Relaxed structures: R32 Ni3S2(10-11) on Fdd2 Sr3P4(100)

3 cells of Ni3S2(10-11) on 1 of Sr3P4(100), with [10-1-2] along [001]; the film is strained by +2.2% and +2.1% in the plane and −2.1% along its normal. The learned potential PET-MAD placed the film on the substrate, for up to three pairs of terminations. DFT then relaxed up to 6 Å on each side of the interface, with the rest of the substrate held and the rest of the film rigid, and the same atoms of each slab alone.

The interface (27 Ni, 28 P, 18 S and 21 Sr atoms), relaxed in r2SCAN+rVV10:
94
Lattice="5.837 0 0 2.9185 8.6779 0 0 0 50.4" pbc="T T F"
P 2.603 7.118 7.136
P 5.347 0.241 8.279
Sr 5.351 8.123 8.411
Sr 5.458 2.856 9.356
Sr 2.62 6.004 9.758
P 0.186 0.192 10.521
P 5.632 5.669 10.504
P 1.881 1.604 10.938
P 4.3 4.357 11.707
Sr 4.38 1.399 12.758
Sr 7.253 4.29 12.814
Sr 4.444 7.356 12.826
P 4.368 4.319 13.94
P 7.241 7.342 14.097
P 5.782 3.003 15.048
P 5.828 8.658 15.205
Sr 2.927 2.921 16.324
Sr 5.815 0 16.356
Sr 5.845 5.757 16.389
P 2.909 0.02 17.508
P 2.863 5.675 17.665
P 4.322 1.336 18.616
P 7.287 4.359 18.773
Sr 1.467 1.418 19.892
Sr 4.356 4.339 19.924
Sr 7.304 7.26 19.957
P 7.287 4.319 21.075
P 4.322 7.342 21.233
P 2.863 3.003 22.183
P 8.746 8.658 22.341
Sr 2.897 0 23.492
Sr 5.845 2.921 23.459
Sr 2.927 5.757 23.525
P 5.828 0.02 24.643
P 5.782 5.675 24.8
P 1.404 1.336 25.751
P 4.368 4.359 25.909
Sr 4.392 1.378 27.026
Sr 1.477 4.386 27.036
Sr 4.41 7.261 27.079
P 4.38 4.301 28.204
P 7.4 7.199 28.415
P 5.942 2.909 29.226
P 5.875 8.627 29.316
Sr 2.828 2.883 30.632
Sr 5.806 5.823 30.63
Sr 5.736 0.099 30.708
P 5.652 2.967 31.426
P 2.755 0.075 31.494
Ni 4.817 7.609 33.108
Ni 6.663 3.694 33.283
Ni 3.722 0.79 33.363
S 2.956 2.942 33.533
S 5.917 5.759 33.579
S 2.909 8.59 33.6
Ni 1.497 1.449 34.38
Ni 4.422 4.364 34.436
Ni 7.331 7.201 34.505
S 5.918 2.907 35.344
S 2.961 0.051 35.403
S 2.971 5.785 35.424
Ni 5.09 6.609 35.424
Ni 5.146 0.775 35.471
Ni 2.231 3.662 35.462
S 5.797 0.029 37.449
Ni 3.609 0.796 37.391
S 2.871 2.914 37.449
Ni 6.513 3.672 37.365
S 5.779 5.815 37.426
Ni 3.588 6.561 37.385
Ni 1.415 1.478 38.389
Ni 4.333 4.371 38.389
Ni 7.252 7.263 38.389
S 2.863 0.025 39.328
S 5.781 2.918 39.328
S 2.863 5.81 39.328
Ni 5.065 0.781 39.395
Ni 2.146 3.673 39.395
Ni 5.065 6.566 39.395
Ni 3.493 0.781 41.276
Ni 6.412 3.674 41.276
Ni 3.493 6.566 41.276
S 5.73 0.051 41.37
S 2.812 2.944 41.37
S 5.73 5.837 41.37
Ni 1.384 1.511 42.362
Ni 4.302 4.403 42.362
Ni 7.221 7.296 42.362
Ni 4.955 0.965 43.193
Ni 2.036 3.858 43.193
Ni 4.955 6.751 43.193
S 2.906 0.081 43.315
S 5.824 2.974 43.315
S 2.906 5.867 43.315

The strained slab of R32 Ni3S2(10-11) alone (27 Ni and 18 S atoms), relaxed in r2SCAN+rVV10:
45
Lattice="5.837 0 0 2.9185 8.6779 0 0 0 23.04" pbc="T T F"
S 5.772 0.108 6.575
S 2.854 3.001 6.575
S 5.772 5.894 6.575
Ni 3.714 0.97 6.707
Ni 6.633 3.862 6.706
Ni 3.714 6.755 6.706
Ni 1.459 1.53 7.539
Ni 4.378 4.422 7.539
Ni 7.296 7.315 7.539
S 2.937 0.069 8.529
S 5.855 2.961 8.529
S 2.937 5.854 8.529
Ni 5.179 0.816 8.626
Ni 2.26 3.708 8.625
Ni 5.179 6.601 8.625
Ni 3.608 0.808 10.512
Ni 6.527 3.701 10.512
Ni 3.608 6.593 10.512
S 5.805 0.047 10.576
S 2.887 2.94 10.576
S 5.805 5.832 10.576
Ni 1.427 1.498 11.523
Ni 4.346 4.391 11.523
Ni 7.264 7.284 11.523
S 2.875 0.045 12.461
Ni 5.077 0.801 12.529
S 5.793 2.938 12.461
Ni 2.159 3.694 12.529
S 2.875 5.83 12.461
Ni 5.077 6.586 12.529
Ni 3.506 0.801 14.41
Ni 6.424 3.694 14.41
Ni 3.506 6.587 14.41
S 5.742 0.071 14.504
S 2.824 2.964 14.504
S 5.743 5.857 14.504
Ni 1.396 1.531 15.496
Ni 4.315 4.423 15.496
Ni 7.233 7.316 15.496
Ni 4.967 0.986 16.326
Ni 2.049 3.878 16.326
Ni 4.967 6.771 16.326
S 2.918 0.102 16.449
S 5.837 2.994 16.449
S 2.918 5.887 16.449
